Relaxed structures from a DFT study of interstitial C at the 90° Shockley partial in Si (Fd-3m)

They can include metastable forms and reference structures, such as a clean host or a free molecule. Learned potentials proposed many of the starting structures, and made any amorphous part.

The defect in the dipole's cell (CSi576, charge -1, net moment 1 μB), relaxed in r2SCAN:
577
Lattice="18.8433 -18.9121 -0.0004 21.0148 18.9121 -0.0003 0 0 15.3992" pbc="T T T"
Si 16.47 -12.981 0.035
Si 23.087 -12.993 0.046
Si 18.682 -12.197 0.034
Si 25.259 -12.159 0.042
Si 11.935 -9.838 0.024
Si 18.644 -9.837 -0.002
Si 7.472 -6.649 0.045
Si 9.703 -5.781 0.043
Si 30.754 3.397 0.033
Si 30.733 5.81 0.027
Si 32.962 6.678 0.035
Si 26.262 9.05 0.002
Si 21.788 9.849 0.001
Si 28.496 9.867 0.024
Si 15.159 12.183 0.033
Si 21.75 12.21 0.034
Si 17.338 13.003 0.032
Si 23.966 12.997 0.044
Si 21.01 -16.152 0.092
Si 16.576 -15.34 0.067
Si 9.691 -3.366 0.067
Si 31.809 -2.913 0.07
Si 5.062 -2.748 0.102
Si 37.974 -0.389 0.142
Si 35.386 2.771 0.068
Si 8.65 2.898 0.131
Si 4.343 3.566 0.098
Si 17.237 15.354 0.077
Si 23.866 15.358 0.083
Si 19.416 16.161 0.081
Si 2.478 0.401 0.176
Si 35.735 0.416 0.173
Si 4.735 -0.392 0.253
Si 31.479 -0.611 0.361
Si 9.087 0.619 0.534
Si 29.282 -0.593 1.226
Si 11.356 0.63 1.432
Si 15.746 -0.393 1.703
Si 26.434 -3.552 1.843
Si 13.148 -3.467 1.828
Si 19.904 -3.54 1.846
Si 28.64 -2.802 1.814
Si 15.448 -2.737 1.829
Si 22.496 -0.402 1.826
Si 18.01 0.396 1.774
Si 24.802 0.361 1.827
Si 18.297 2.745 1.829
Si 11.778 2.911 1.791
Si 20.539 3.544 1.847
Si 27.348 3.457 1.848
Si 13.993 3.599 1.812
Si 15.304 -9.825 1.924
Si 21.95 -9.844 1.924
Si 28.519 -9.793 1.877
Si 17.532 -9.049 1.918
Si 24.147 -9.033 1.917
Si 30.721 -6.762 1.88
Si 17.561 -6.686 1.881
Si 24.169 -6.688 1.884
Si 19.792 -5.901 1.879
Si 26.375 -5.897 1.862
Si 13.086 -5.846 1.88
Si 22.143 -2.746 1.851
Si 25.041 2.718 1.867
Si 27.37 5.845 1.89
Si 14.055 5.938 1.852
Si 20.641 5.905 1.877
Si 16.261 6.71 1.873
Si 22.877 6.692 1.888
Si 29.618 6.651 1.944
Si 9.688 6.802 1.868
Si 29.617 9.049 1.946
Si 16.278 9.056 1.909
Si 22.903 9.057 1.919
Si 11.898 9.829 1.878
Si 25.135 9.842 1.93
Si 18.476 9.857 1.918
Si 17.699 -16.14 2.007
Si 19.896 -15.35 2.009
Si 13.116 -12.992 1.962
Si 19.791 -12.993 1.967
Si 15.337 -12.194 1.954
Si 21.988 -12.198 1.964
Si 10.822 -9.01 1.95
Si 10.828 -6.609 1.955
Si 32.902 -5.955 1.964
Si 6.316 -5.885 1.977
Si 32.832 -3.62 2.028
Si 6.241 -3.513 2.015
Si 34.977 -2.753 2.006
Si 8.462 -2.647 2.028
Si 32.015 2.697 1.969
Si 5.441 2.768 2.034
Si 34.22 3.55 1.979
Si 7.57 3.661 2.043
Si 7.511 5.992 1.974
Si 18.434 12.212 1.955
Si 25.105 12.214 1.963
Si 20.634 13.004 1.963
Si 20.527 15.36 2.003
Si 22.726 16.152 2.015
Si 1.407 -0.399 2.095
Si 34.696 -0.393 2.115
Si 39.015 0.411 2.081
Si 5.803 0.421 2.204
Si 32.461 0.358 2.232
Si 8.083 -0.31 2.392
Si 28.988 0.415 3.313
Si 12.375 -0.301 3.425
Si 14.669 0.408 3.601
Si 12.023 -2.642 3.745
Si 19.089 -0.4 3.701
Si 21.347 0.397 3.717
Si 28.645 2.73 3.719
Si 15.004 2.752 3.728
Si 10.776 3.76 3.741
Si 18.63 -9.853 3.849
Si 25.225 -9.825 3.847
Si 20.842 -9.07 3.845
Si 14.19 -9.02 3.846
Si 27.42 -9.042 3.802
Si 20.861 -6.719 3.809
Si 27.412 -6.72 3.792
Si 14.207 -6.647 3.81
Si 29.619 -6.002 3.788
Si 16.459 -5.891 3.802
Si 23.068 -5.936 3.808
Si 29.595 -3.684 3.768
Si 23.155 -3.598 3.781
Si 16.554 -3.531 3.76
Si 25.351 -2.822 3.775
Si 18.814 -2.75 3.765
Si 25.788 -0.522 3.786
Si 21.632 2.749 3.765
Si 17.227 3.541 3.754
Si 23.902 3.529 3.771
Si 17.329 5.899 3.791
Si 23.989 5.895 3.804
Si 10.782 6.065 3.781
Si 13 6.746 3.779
Si 19.546 6.698 3.803
Si 26.245 6.66 3.811
Si 26.264 9.046 3.848
Si 12.998 9.067 3.798
Si 19.572 9.058 3.837
Si 15.193 9.848 3.837
Si 21.788 9.848 3.847
Si 21.009 -16.153 3.943
Si 16.556 -15.35 3.924
Si 16.457 -12.99 3.889
Si 23.085 -12.994 3.896
Si 18.67 -12.21 3.886
Si 25.258 -12.159 3.892
Si 11.958 -9.803 3.875
Si 7.475 -6.653 3.896
Si 9.705 -5.783 3.894
Si 9.694 -3.368 3.917
Si 31.695 -2.771 3.915
Si 35.36 2.765 3.93
Si 30.867 3.532 3.875
Si 4.342 3.566 3.949
Si 30.791 5.898 3.875
Si 33.003 6.729 3.885
Si 28.499 9.861 3.875
Si 15.154 12.185 3.878
Si 21.75 12.209 3.882
Si 17.33 13.011 3.883
Si 23.966 12.996 3.892
Si 17.227 15.365 3.927
Si 23.866 15.357 3.932
Si 19.408 16.165 3.934
Si 5.062 -2.748 3.952
Si 37.94 -0.389 4.014
Si 2.478 0.401 4.029
Si 8.65 2.898 3.98
Si 4.735 -0.392 4.104
C 27.556 -0.378 4.061
Si 31.174 -0.443 4.077
Si 35.682 0.408 4.06
Si 9.092 0.619 4.383
Si 11.361 0.631 5.28
Si 28.436 -0.728 5.592
Si 15.745 -0.393 5.551
Si 18.008 0.395 5.619
Si 24.606 0.374 5.608
Si 11.78 2.912 5.639
Si 27.34 3.419 5.637
Si 28.518 -9.794 5.724
Si 30.719 -6.772 5.711
Si 17.553 -6.694 5.734
Si 24.134 -6.73 5.741
Si 26.334 -5.973 5.728
Si 19.782 -5.91 5.731
Si 13.085 -5.848 5.731
Si 26.381 -3.652 5.705
Si 19.884 -3.552 5.699
Si 13.147 -3.468 5.678
Si 22.114 -2.758 5.697
Si 15.448 -2.738 5.678
Si 22.366 -0.407 5.658
Si 18.295 2.744 5.675
Si 25.012 2.711 5.675
Si 20.536 3.543 5.688
Si 13.995 3.599 5.66
Si 27.369 5.819 5.714
Si 14.056 5.938 5.698
Si 20.641 5.904 5.722
Si 16.262 6.709 5.72
Si 22.877 6.692 5.73
Si 9.688 6.801 5.717
Si 11.899 9.821 5.718
Si 13.099 -13.005 5.82
Si 19.783 -13.002 5.818
Si 15.324 -12.206 5.81
Si 21.98 -12.212 5.816
Si 21.935 -9.862 5.776
Si 15.296 -9.835 5.777
Si 17.525 -9.057 5.771
Si 24.129 -9.065 5.773
Si 10.819 -9.015 5.803
Si 10.827 -6.613 5.808
Si 6.317 -5.885 5.826
Si 32.883 -5.929 5.785
Si 32.801 -3.58 5.822
Si 28.606 -3.006 5.756
Si 34.951 -2.74 5.847
Si 31.96 2.7 5.849
Si 34.187 3.533 5.85
Si 7.51 5.991 5.823
Si 29.613 6.639 5.794
Si 29.614 9.041 5.802
Si 16.278 9.055 5.754
Si 22.903 9.056 5.765
Si 25.135 9.842 5.774
Si 18.476 9.857 5.764
Si 18.433 12.213 5.8
Si 25.106 12.214 5.81
Si 20.633 13.003 5.81
Si 17.693 -16.145 5.857
Si 19.89 -15.356 5.86
Si 6.243 -3.513 5.864
Si 8.463 -2.647 5.877
Si 1.405 -0.402 5.946
Si 34.5 -0.401 5.947
Si 39.01 0.407 5.932
Si 5.441 2.767 5.884
Si 7.571 3.66 5.893
Si 20.525 15.359 5.85
Si 22.724 16.15 5.863
Si 32.156 0.326 6.062
Si 5.806 0.421 6.053
Si 8.087 -0.31 6.241
Si 12.376 -0.301 7.276
Si 27.813 0.349 7.522
Si 14.67 0.409 7.452
Si 16.543 -3.539 7.613
Si 23.172 -3.55 7.631
Si 18.801 -2.754 7.619
Si 25.386 -2.764 7.617
Si 12.023 -2.642 7.595
Si 19.06 -0.4 7.563
Si 25.586 -0.402 7.571
Si 21.305 0.402 7.581
Si 28.371 2.659 7.624
Si 15.004 2.752 7.577
Si 21.624 2.751 7.61
Si 17.228 3.54 7.602
Si 23.898 3.533 7.601
Si 10.779 3.76 7.59
Si 17.329 5.897 7.638
Si 23.985 5.898 7.649
Si 10.784 6.065 7.63
Si 13.002 6.745 7.627
Si 19.546 6.697 7.65
Si 26.244 6.656 7.643
Si 12.999 9.066 7.644
Si 16.456 -12.992 7.74
Si 23.083 -13 7.747
Si 18.671 -12.208 7.737
Si 25.256 -12.169 7.744
Si 11.928 -9.846 7.727
Si 18.634 -9.848 7.701
Si 25.221 -9.839 7.701
Si 20.847 -9.059 7.697
Si 27.418 -9.067 7.66
Si 14.167 -9.047 7.697
Si 27.412 -6.753 7.65
Si 7.473 -6.653 7.746
Si 14.193 -6.666 7.661
Si 20.869 -6.702 7.663
Si 29.64 -6.1 7.657
Si 16.446 -5.903 7.653
Si 23.08 -5.904 7.66
Si 9.704 -5.783 7.745
Si 29.647 -3.81 7.666
Si 30.717 3.38 7.747
Si 30.715 5.798 7.735
Si 32.947 6.666 7.739
Si 26.262 9.043 7.69
Si 19.572 9.057 7.683
Si 21.788 9.847 7.693
Si 15.19 9.858 7.675
Si 28.496 9.861 7.725
Si 15.146 12.199 7.705
Si 21.751 12.208 7.728
Si 17.327 13.012 7.725
Si 23.967 12.996 7.738
Si 21.008 -16.156 7.792
Si 16.554 -15.352 7.775
Si 9.694 -3.368 7.767
Si 31.748 -2.866 7.794
Si 5.064 -2.749 7.8
Si 37.894 -0.395 7.836
Si 35.356 2.761 7.779
Si 8.653 2.897 7.83
Si 4.341 3.562 7.799
Si 17.218 15.366 7.764
Si 23.867 15.356 7.779
Si 19.4 16.163 7.775
Si 2.482 0.399 7.875
Si 35.612 0.394 7.861
Si 4.739 -0.394 7.951
Si 31.234 -0.588 8.11
Si 9.095 0.619 8.234
Si 11.364 0.631 9.131
Si 29.024 -0.635 9.187
Si 15.736 -0.393 9.408
Si 26.41 -3.602 9.539
Si 13.144 -3.47 9.529
Si 28.622 -2.917 9.53
Si 15.443 -2.739 9.531
Si 22.342 -0.392 9.523
Si 17.994 0.397 9.482
Si 24.573 0.408 9.503
Si 18.293 2.746 9.527
Si 24.96 2.749 9.548
Si 11.783 2.913 9.49
Si 20.534 3.546 9.538
Si 27.258 3.5 9.544
Si 13.998 3.599 9.511
Si 14.058 5.938 9.549
Si 21.944 -9.851 9.626
Si 15.292 -9.839 9.626
Si 28.522 -9.808 9.58
Si 17.522 -9.057 9.62
Si 24.139 -9.047 9.62
Si 30.74 -6.813 9.585
Si 17.551 -6.695 9.584
Si 24.154 -6.705 9.586
Si 32.907 -5.971 9.649
Si 13.081 -5.851 9.581
Si 19.781 -5.906 9.583
Si 26.359 -5.938 9.568
Si 19.882 -3.548 9.551
Si 22.113 -2.746 9.552
Si 20.639 5.907 9.572
Si 27.334 5.874 9.589
Si 29.595 6.634 9.65
Si 16.264 6.709 9.565
Si 22.874 6.694 9.578
Si 9.69 6.791 9.57
Si 16.278 9.056 9.594
Si 22.901 9.058 9.614
Si 11.909 9.789 9.583
Si 25.133 9.841 9.62
Si 18.477 9.855 9.611
Si 18.433 12.211 9.643
Si 17.695 -16.144 9.703
Si 19.893 -15.353 9.708
Si 13.091 -13.016 9.667
Si 19.787 -12.998 9.667
Si 15.318 -12.21 9.658
Si 21.984 -12.205 9.665
Si 10.813 -9.021 9.653
Si 10.824 -6.617 9.658
Si 6.315 -5.885 9.675
Si 32.843 -3.636 9.701
Si 6.241 -3.513 9.713
Si 34.977 -2.755 9.707
Si 8.463 -2.647 9.727
Si 31.955 2.661 9.693
Si 5.442 2.765 9.733
Si 34.177 3.524 9.692
Si 7.571 3.656 9.743
Si 7.511 5.986 9.675
Si 29.609 9.038 9.652
Si 25.105 12.213 9.657
Si 20.633 13.001 9.656
Si 20.526 15.358 9.692
Si 22.724 16.148 9.707
Si 1.395 -0.404 9.78
Si 34.59 -0.408 9.836
Si 38.994 0.404 9.754
Si 5.808 0.419 9.901
Si 32.295 0.308 9.972
Si 8.087 -0.31 10.09
Si 12.376 -0.3 11.13
Si 28.028 0.311 11.141
Si 25.732 -0.398 11.348
Si 14.67 0.41 11.31
Si 12.022 -2.642 11.446
Si 19.059 -0.398 11.424
Si 28.399 2.655 11.44
Si 15.006 2.754 11.43
Si 10.778 3.757 11.442
Si 18.639 -9.842 11.549
Si 25.226 -9.83 11.548
Si 20.852 -9.051 11.545
Si 27.422 -9.055 11.505
Si 14.168 -9.045 11.547
Si 14.194 -6.665 11.511
Si 20.88 -6.693 11.51
Si 27.42 -6.736 11.494
Si 29.64 -6.06 11.489
Si 16.447 -5.901 11.504
Si 23.093 -5.892 11.506
Si 29.642 -3.756 11.464
Si 16.543 -3.538 11.464
Si 23.193 -3.535 11.475
Si 18.802 -2.751 11.472
Si 25.413 -2.744 11.456
Si 21.303 0.41 11.451
Si 21.607 2.76 11.472
Si 17.231 3.543 11.458
Si 23.869 3.551 11.478
Si 17.329 5.903 11.491
Si 23.972 5.913 11.509
Si 10.785 6.06 11.483
Si 13.005 6.735 11.484
Si 19.548 6.696 11.504
Si 26.223 6.689 11.514
Si 13.006 9.052 11.508
Si 19.572 9.056 11.535
Si 26.253 9.065 11.549
Si 15.201 9.834 11.529
Si 21.789 9.845 11.546
Si 21.011 -16.154 11.639
Si 16.56 -15.347 11.621
Si 16.46 -12.987 11.586
Si 23.086 -12.996 11.595
Si 18.675 -12.202 11.585
Si 25.258 -12.163 11.592
Si 11.93 -9.845 11.575
Si 7.472 -6.651 11.596
Si 9.702 -5.783 11.594
Si 9.692 -3.368 11.617
Si 31.771 -2.887 11.645
Si 5.061 -2.749 11.649
Si 35.364 2.763 11.624
Si 30.732 3.383 11.588
Si 4.343 3.565 11.646
Si 30.721 5.8 11.581
Si 32.952 6.668 11.587
Si 28.493 9.863 11.576
Si 15.168 12.166 11.563
Si 21.749 12.207 11.579
Si 17.34 13.001 11.577
Si 23.966 12.993 11.588
Si 17.244 15.354 11.618
Si 23.865 15.354 11.628
Si 19.419 16.16 11.626
Si 37.949 -0.393 11.693
Si 2.476 0.399 11.713
Si 35.696 0.405 11.725
Si 8.652 2.896 11.68
Si 4.734 -0.394 11.795
Si 31.319 -0.602 11.988
Si 9.09 0.618 12.085
Si 29.066 -0.611 12.965
Si 11.358 0.63 12.982
Si 15.745 -0.392 13.265
Si 18.008 0.397 13.346
Si 24.69 0.401 13.309
Si 11.781 2.91 13.341
Si 28.521 -9.798 13.428
Si 30.734 -6.782 13.426
Si 17.559 -6.688 13.433
Si 24.165 -6.693 13.434
Si 19.791 -5.899 13.431
Si 26.37 -5.922 13.413
Si 13.082 -5.849 13.43
Si 26.437 -3.582 13.381
Si 13.145 -3.469 13.379
Si 19.897 -3.54 13.397
Si 28.654 -2.891 13.363
Si 15.445 -2.738 13.382
Si 22.134 -2.736 13.397
Si 22.422 -0.386 13.35
Si 18.295 2.747 13.385
Si 24.986 2.749 13.391
Si 20.537 3.545 13.409
Si 27.283 3.494 13.371
Si 13.996 3.597 13.364
Si 14.058 5.935 13.406
Si 20.638 5.906 13.432
Si 27.344 5.871 13.426
Si 16.263 6.709 13.422
Si 22.874 6.693 13.445
Si 9.689 6.798 13.419
Si 11.904 9.813 13.427
Si 17.706 -16.14 13.55
Si 13.102 -13.006 13.514
Si 19.793 -12.992 13.515
Si 15.327 -12.202 13.506
Si 21.989 -12.198 13.513
Si 15.298 -9.832 13.475
Si 21.95 -9.844 13.474
Si 17.529 -9.051 13.469
Si 10.815 -9.018 13.501
Si 24.145 -9.038 13.468
Si 10.825 -6.614 13.507
Si 32.92 -5.992 13.493
Si 6.313 -5.883 13.525
Si 32.873 -3.667 13.54
Si 31.978 2.672 13.536
Si 34.196 3.536 13.538
Si 7.511 5.99 13.524
Si 29.602 6.638 13.495
Si 29.611 9.041 13.5
Si 16.28 9.055 13.458
Si 22.9 9.058 13.472
Si 25.131 9.846 13.483
Si 18.479 9.853 13.465
Si 18.437 12.208 13.5
Si 25.102 12.217 13.513
Si 20.637 13 13.51
Si 20.53 15.356 13.549
Si 19.901 -15.348 13.555
Si 6.239 -3.511 13.563
Si 34.996 -2.761 13.55
Si 8.46 -2.646 13.577
Si 1.418 -0.401 13.634
Si 39.031 0.412 13.612
Si 5.44 2.767 13.583
Si 7.569 3.659 13.592
Si 22.728 16.148 13.561
Si 34.66 -0.406 13.673
Si 5.799 0.419 13.749
Si 32.4 0.333 13.797
Si 8.08 -0.31 13.94
Si 28.07 0.344 14.927
Si 12.371 -0.301 14.978
Si 25.788 -0.398 15.207
Si 14.663 0.408 15.157
Si 27.424 -6.722 15.343
Si 29.639 -6.028 15.337
Si 29.647 -3.718 15.326
Si 16.552 -3.534 15.311
Si 23.205 -3.529 15.322
Si 18.814 -2.749 15.319
Si 25.428 -2.739 15.3
Si 12.021 -2.642 15.295
Si 19.111 -0.399 15.272
Si 21.386 0.394 15.305
Si 21.641 2.749 15.329
Si 28.424 2.674 15.274
Si 15.002 2.751 15.281
Si 17.225 3.543 15.309
Si 23.914 3.524 15.346
Si 10.777 3.76 15.291
Si 17.328 5.901 15.344
Si 10.783 6.065 15.332
Si 13.001 6.748 15.333
Si 25.228 -9.825 15.397
Si 14.174 -9.04 15.395
Si 20.858 -9.046 15.393
Si 27.423 -9.043 15.354
Si 14.198 -6.66 15.359
Si 20.887 -6.688 15.359
Si 16.452 -5.897 15.351
Si 23.101 -5.885 15.354
Si 23.99 5.893 15.365
Si 19.545 6.699 15.358
Si 26.244 6.665 15.37
Si 12.999 9.07 15.356
Si 19.572 9.059 15.389
Si 15.196 9.847 15.388
